Relaxed structures from a DFT study of H2 adsorbed on Si-terminated HfSi(210) (axes b < c < a)

They can include metastable forms and reference structures, such as a clean host or a free molecule. Learned potentials proposed many of the starting structures, and made any amorphous part.

A slab (H2Hf24Si24), relaxed in rev-vdW-DF2 with the first 20 atoms held:
50
Lattice="11.48 0 0 -4.7718 9.3161 0 0 0 22.5" pbc="T T F"
Si 0.788 1.233 6
Si 4.815 4.577 6
Si -1.598 5.891 6
Si 2.429 9.235 6
Hf 9.566 1.217 6.156
Hf 3.223 2.393 6.156
Hf 7.18 5.875 6.156
Hf 0.837 7.051 6.156
Hf 6.514 2.595 6.669
Hf 0.172 3.771 6.669
Hf 4.129 7.253 6.669
Hf -2.214 8.428 6.669
Si 4.923 0.411 6.825
Si 8.95 3.754 6.825
Si 2.537 5.069 6.825
Si 6.564 8.412 6.825
Si 2.329 3.303 8.543
Si 7.395 4.618 8.543
Si -0.057 7.961 8.543
Si 5.009 9.276 8.543
Hf 4.686 4.614 8.746
Hf 0.738 1.109 8.763
Hf -1.649 5.767 8.762
Hf 2.298 9.275 8.756
Hf 4.026 1.34 9.24
Hf 1.648 5.997 9.245
Hf 9.177 2.485 9.252
Hf 6.786 7.141 9.255
Si 6.448 2.532 9.357
Si 0.078 3.759 9.351
Si 4.06 7.193 9.363
Si -2.309 8.415 9.352
Hf 2.235 3.332 11.181
Hf 7.362 4.53 11.189
Hf -0.15 7.991 11.182
Hf 4.977 9.193 11.19
Si -0.152 2.075 11.36
Si 4.942 3.327 11.35
Si -2.539 6.734 11.356
Si 2.559 7.982 11.353
Hf 1.589 0.088 11.629
Hf 6.738 1.246 11.624
Hf -0.798 4.744 11.629
Hf 4.361 5.903 11.657
Si 3.993 1.19 12.056
Si 9.032 2.547 12.064
Si 1.588 5.85 12.051
Si 6.655 7.218 12.057
H 3.915 5.73 13.788
H 4.693 5.881 13.816

A slab (H2Hf24Si24), relaxed in rev-vdW-DF2 with the first 20 atoms held:
50
Lattice="11.48 0 0 -4.7718 9.3161 0 0 0 22.5" pbc="T T F"
Si 0.788 1.233 6
Si 4.815 4.577 6
Si -1.598 5.891 6
Si 2.429 9.235 6
Hf 9.566 1.217 6.156
Hf 3.223 2.393 6.156
Hf 7.18 5.875 6.156
Hf 0.837 7.051 6.156
Hf 6.514 2.595 6.669
Hf 0.172 3.771 6.669
Hf 4.129 7.253 6.669
Hf -2.214 8.428 6.669
Si 4.923 0.411 6.825
Si 8.95 3.754 6.825
Si 2.537 5.069 6.825
Si 6.564 8.412 6.825
Si 2.329 3.303 8.543
Si 7.395 4.618 8.543
Si -0.057 7.961 8.543
Si 5.009 9.276 8.543
Hf 2.297 9.274 8.748
Hf 0.739 1.107 8.76
Hf 4.679 4.612 8.759
Hf -1.647 5.765 8.761
Hf 4.029 1.339 9.239
Hf 9.175 2.489 9.25
Hf 1.641 5.997 9.244
Hf 6.786 7.144 9.252
Si -2.31 8.414 9.348
Si 6.447 2.529 9.352
Si 0.082 3.756 9.357
Si 4.062 7.187 9.354
Hf 7.362 4.526 11.188
Hf -0.151 7.981 11.174
Hf 4.977 9.186 11.188
Si -0.166 2.069 11.343
Hf 2.221 3.333 11.257
Si -2.549 6.732 11.349
Si 2.56 7.984 11.34
Si 4.946 3.318 11.366
Hf 1.584 0.077 11.621
Hf 6.739 1.245 11.618
Hf -0.808 4.75 11.621
Hf 4.35 5.905 11.624
Si 4.011 1.156 12.027
Si 1.585 5.883 12.049
Si 9.034 2.545 12.066
Si 6.642 7.205 12.069
H 2.267 2.846 13.324
H 1.973 3.598 13.35

A slab (H2Hf24Si24), relaxed in rev-vdW-DF2 with the first 20 atoms held:
50
Lattice="11.48 0 0 -4.7718 9.3161 0 0 0 22.5" pbc="T T F"
Si 0.788 1.233 6
Si 4.815 4.577 6
Si -1.598 5.891 6
Si 2.429 9.235 6
Hf 9.566 1.217 6.156
Hf 3.223 2.393 6.156
Hf 7.18 5.875 6.156
Hf 0.837 7.051 6.156
Hf 6.514 2.595 6.669
Hf 0.172 3.771 6.669
Hf 4.129 7.253 6.669
Hf -2.214 8.428 6.669
Si 4.923 0.411 6.825
Si 8.95 3.754 6.825
Si 2.537 5.069 6.825
Si 6.564 8.412 6.825
Si 2.329 3.303 8.543
Si 7.395 4.618 8.543
Si -0.057 7.961 8.543
Si 5.009 9.276 8.543
Hf 0.739 1.108 8.757
Hf 4.685 4.613 8.754
Hf -1.646 5.763 8.765
Hf 2.3 9.272 8.754
Hf 4.024 1.336 9.245
Hf 9.177 2.483 9.249
Hf 1.643 5.996 9.243
Hf 6.796 7.147 9.253
Si 6.45 2.528 9.355
Si 0.08 3.754 9.354
Si 4.066 7.186 9.355
Si -2.305 8.409 9.358
Hf 2.237 3.332 11.183
Hf 7.368 4.529 11.188
Hf -0.146 7.987 11.185
Hf 4.981 9.188 11.187
Si -0.148 2.07 11.349
Si 4.948 3.321 11.355
Si -2.534 6.731 11.358
Si 2.562 7.98 11.358
Hf 6.743 1.244 11.623
Hf -0.794 4.743 11.632
Hf 4.354 5.902 11.624
Hf 1.599 0.094 11.662
Si 4.008 1.186 12.052
Si 9.039 2.546 12.061
Si 1.607 5.845 12.061
Si 6.646 7.19 12.053
H 1.723 0.439 13.819
H -3.621 9.207 13.789
